Relaxed structures: P4mm BaTiO3(210) on R-3m KYS2(10-14)

1 cell of BaTiO3(210) on 1 of KYS2(10-14), with [001] along [1-210]; the film is strained by −0.3% and −2.9% in the plane and +1.1% along its normal. The learned potential PET-MAD placed the film on the substrate, for up to three pairs of terminations. DFT then relaxed up to 6 Å on each side of the interface, with the rest of the substrate held and the rest of the film rigid, and the same atoms of each slab alone.

The interface (11 Ba, 7 K, 33 O, 14 S, 11 Ti and 7 Y atoms), relaxed in r2SCAN+rVV10:
83
Lattice="4.0265 0 0 0 8.6315 0 0 0 53.76" pbc="T T F"
K 0.005 5.948 7.412
S 2.016 8.435 7.406
Y 0 1.541 7.79
S 2.015 3.459 7.758
S 0.001 1.663 10.434
Y 2.013 3.578 10.506
K 2.015 7.832 10.507
S 4.026 5.428 10.685
S 2.013 3.556 13.282
K 0 1.118 13.461
Y 0 5.434 13.461
S 2.013 7.311 13.641
S 0 5.435 16.22
K 2.013 2.996 16.399
Y 2.013 7.312 16.399
S 0 0.558 16.579
S 2.013 7.313 19.158
Y 0 0.559 19.337
K 0 4.875 19.337
S 2.013 2.437 19.517
S 0.001 0.584 22.131
Y 2.015 2.43 22.249
S 0.002 4.339 22.327
K 2.015 6.83 22.384
S 2.016 2.523 25.034
Y 0.004 4.369 25.012
S 2.016 6.038 25.609
K 0.005 0.319 25.861
O 4.023 4.014 27.25
Ti 2.028 3.849 27.591
O 2.014 8.318 27.657
Ba 0.028 6.647 28.333
O 2 2.336 28.448
O 2.017 4.907 29.055
Ti 2.097 0.502 29.191
O 3.985 0.561 29.376
Ba 0.027 3.115 30.248
O 1.975 7.451 30.238
O 3.968 5.754 31.053
O 2.004 1.505 31.205
Ti 2.117 5.831 31.191
O 1.982 4.083 31.975
Ba 0.04 8.417 31.982
Ti 2.107 2.329 32.913
O 3.984 2.326 32.914
O 2.01 6.642 32.914
O 1.995 0.601 33.815
Ba 0.044 4.918 33.811
O 2.01 3.19 34.711
Ti 2.107 7.508 34.71
O 3.984 7.505 34.711
Ba 0.044 1.465 35.608
O 1.995 5.779 35.613
Ti 2.107 4.055 36.507
O 3.984 4.052 36.509
O 2.01 8.369 36.508
O 1.995 2.327 37.41
Ba 0.044 6.644 37.405
Ti 2.107 0.602 38.305
O 3.984 0.599 38.306
O 2.01 4.916 38.306
Ba 0.044 3.191 39.203
O 1.995 7.506 39.207
O 2.01 1.464 40.103
Ti 2.107 5.781 40.102
O 3.984 5.778 40.103
O 1.995 4.053 41.005
Ba 0.044 8.37 41
Ti 2.138 2.308 41.874
O 3.97 2.336 41.915
O 2.009 6.635 41.879
O 1.973 0.638 42.797
Ba 0.043 4.968 42.753
O 2.009 3.224 43.662
Ti 2.075 7.601 43.741
O 3.991 7.554 43.712
O 1.979 5.899 44.742
Ba 0.042 1.508 44.858
Ti 2.084 3.978 45.333
O 2.011 8.356 45.444
O 3.994 4.29 45.512
Ba 0.015 6.776 46.205
O 1.98 2.588 46.358

The strained slab of P4mm BaTiO3(210) alone (11 Ba, 33 O and 11 Ti atoms), relaxed in r2SCAN+rVV10:
55
Lattice="4.0265 0 0 0 8.6315 0 0 0 33.6" pbc="T T F"
O 3.912 4.123 7.216
Ti 2.082 3.854 7.646
O 2.031 8.159 7.694
Ba 0.027 6.682 8.329
O 1.998 2.313 8.416
O 1.996 4.897 9.084
Ti 2.1 0.464 9.156
O 3.982 0.545 9.38
Ba 0.036 3.091 10.278
O 1.974 7.448 10.263
O 3.966 5.746 11.07
O 2.007 1.504 11.219
Ti 2.118 5.829 11.214
O 1.982 4.077 11.993
Ba 0.04 8.414 11.991
Ti 2.108 2.322 12.93
O 3.986 2.319 12.931
O 2.011 6.636 12.931
O 1.996 0.594 13.833
Ba 0.045 4.911 13.828
O 2.011 3.183 14.729
Ti 2.108 7.501 14.728
O 3.986 7.498 14.729
Ba 0.045 1.458 15.626
O 1.996 5.773 15.63
Ti 2.108 4.048 16.525
O 3.986 4.045 16.526
O 2.011 8.362 16.526
O 1.996 2.32 17.428
Ba 0.045 6.637 17.423
Ti 2.108 0.596 18.322
O 3.986 0.593 18.324
O 2.011 4.91 18.323
Ba 0.045 3.185 19.22
O 1.996 7.499 19.225
O 2.011 1.457 20.121
Ti 2.108 5.775 20.12
O 3.986 5.772 20.121
O 1.996 4.047 21.023
Ba 0.045 8.364 21.018
Ti 2.139 2.301 21.892
O 3.971 2.329 21.933
O 2.01 6.628 21.897
O 1.974 0.631 22.814
Ba 0.044 4.962 22.77
O 2.01 3.218 23.679
O 3.992 7.548 23.73
Ti 2.077 7.595 23.759
O 1.98 5.892 24.76
Ba 0.043 1.501 24.875
Ti 2.085 3.972 25.351
O 3.995 4.284 25.53
O 2.013 8.35 25.461
Ba 0.017 6.769 26.223
O 1.981 2.581 26.375

The interface (11 Ba, 7 K, 33 O, 14 S, 11 Ti and 7 Y atoms), relaxed in r2SCAN+rVV10:
83
Lattice="4.0265 0 0 0 8.6315 0 0 0 53.76" pbc="T T F"
K 0.005 5.948 7.144
S 2.016 8.435 7.138
Y 0 1.541 7.521
S 2.015 3.459 7.49
S 0.001 1.663 10.166
Y 2.013 3.578 10.238
K 2.015 7.832 10.238
S 4.026 5.428 10.417
S 2.013 3.556 13.014
K 0 1.118 13.193
Y 0 5.434 13.193
S 2.013 7.311 13.373
S 0 5.435 15.952
K 2.013 2.996 16.131
Y 2.013 7.312 16.131
S 0 0.558 16.31
S 2.013 7.313 18.89
Y 0 0.559 19.069
K 0 4.875 19.069
S 2.013 2.437 19.248
S 4.026 0.54 21.779
Y 2.013 2.439 22.038
K 2.013 6.673 22.002
S 4.026 4.274 22.26
K 0.007 8.48 24.595
S 2.011 2.287 24.85
Y 4.026 4.302 25.137
S 2.017 6.197 25.275
O 4.007 4.115 27.268
Ba 2.054 0.127 27.533
O 1.996 2.66 28.448
O 0.035 7.152 28.4
Ti 0.143 2.829 28.56
Ba 2.091 5.4 28.775
O 4.012 1.011 29.06
O 0.022 3.709 30.129
Ti 0.107 7.887 30.081
O 2.006 7.979 30.115
O 4.02 6.263 31.038
Ba 2.098 1.92 31.096
O 1.988 4.556 31.923
O 0.035 0.274 31.953
Ti 0.166 4.593 31.968
O 0.013 2.849 32.825
Ba 2.095 7.169 32.807
Ti 0.132 1.115 33.728
O 2.009 1.112 33.729
O 0.035 5.429 33.729
Ba 2.095 3.704 34.626
O 0.02 8.018 34.63
O 0.035 1.976 35.526
Ti 0.132 6.294 35.525
O 2.009 6.291 35.526
Ba 2.095 0.251 36.423
O 0.02 4.566 36.428
Ti 0.132 2.841 37.323
O 2.009 2.838 37.324
O 0.035 7.155 37.324
O 0.02 1.113 38.225
Ba 2.095 5.43 38.221
O 0.035 3.703 39.121
Ti 0.132 8.02 39.12
O 2.009 8.017 39.121
Ba 2.095 1.978 40.018
O 0.02 6.292 40.023
O 0.035 0.25 40.918
Ti 0.132 4.568 40.917
O 2.009 4.565 40.919
O 0.003 2.809 41.855
Ba 2.094 7.105 41.858
Ti 0.145 1.054 42.636
O 0.03 5.386 42.631
O 1.987 1.14 42.78
Ba 2.088 3.793 43.566
O 4.021 8.072 43.584
O 2.003 6.343 44.467
Ti 0.129 6.422 44.688
O 0.02 1.989 44.764
O 0.022 4.58 45.428
Ba 2.079 0.202 45.532
Ti 0.102 3.041 46.195
O 0.054 7.356 46.155
O 1.949 2.783 46.626

The strained slab of P4mm BaTiO3(210) alone (11 Ba, 33 O and 11 Ti atoms), relaxed in r2SCAN+rVV10:
55
Lattice="4.0265 0 0 0 8.6315 0 0 0 33.6" pbc="T T F"
O 0.017 4.266 7.2
Ba 2.062 0.112 7.375
O 2.033 2.582 8.088
O 0.039 7.154 8.13
Ti 0.079 2.895 8.251
Ba 2.082 5.364 8.719
O 0.016 0.979 8.844
Ti 0.093 7.907 9.833
O 0.032 3.658 9.912
O 2.023 7.957 9.861
Ba 2.085 1.912 10.82
O 0.004 6.242 10.781
O 0.036 0.249 11.696
O 1.994 4.543 11.665
Ti 0.159 4.572 11.72
O 0.013 2.832 12.586
Ba 2.094 7.153 12.56
Ti 0.131 1.099 13.477
O 2.009 1.096 13.478
O 0.035 5.413 13.478
Ba 2.095 3.688 14.375
O 0.019 8.003 14.38
O 0.035 1.96 15.275
Ti 0.131 6.278 15.274
O 2.009 6.275 15.276
Ba 2.095 0.236 16.172
O 0.019 4.55 16.177
Ti 0.131 2.826 17.072
O 2.009 2.823 17.073
O 0.035 7.139 17.073
O 0.019 1.097 17.974
Ba 2.095 5.415 17.97
O 0.035 3.687 18.87
Ti 0.131 8.005 18.869
O 2.009 8.002 18.87
Ba 2.095 1.962 19.767
O 0.019 6.276 19.772
O 0.035 0.234 20.668
O 2.009 4.549 20.668
Ti 0.131 4.552 20.667
O 0.003 2.793 21.605
Ba 2.093 7.09 21.608
Ti 0.144 1.038 22.386
O 0.029 5.371 22.38
O 1.986 1.124 22.529
Ba 2.087 3.778 23.315
O 4.02 8.056 23.333
O 2.002 6.327 24.216
Ti 0.128 6.406 24.437
O 0.02 1.973 24.514
O 0.021 4.564 25.177
Ba 2.078 0.186 25.281
Ti 0.102 3.025 25.945
O 0.053 7.34 25.904
O 1.949 2.767 26.375
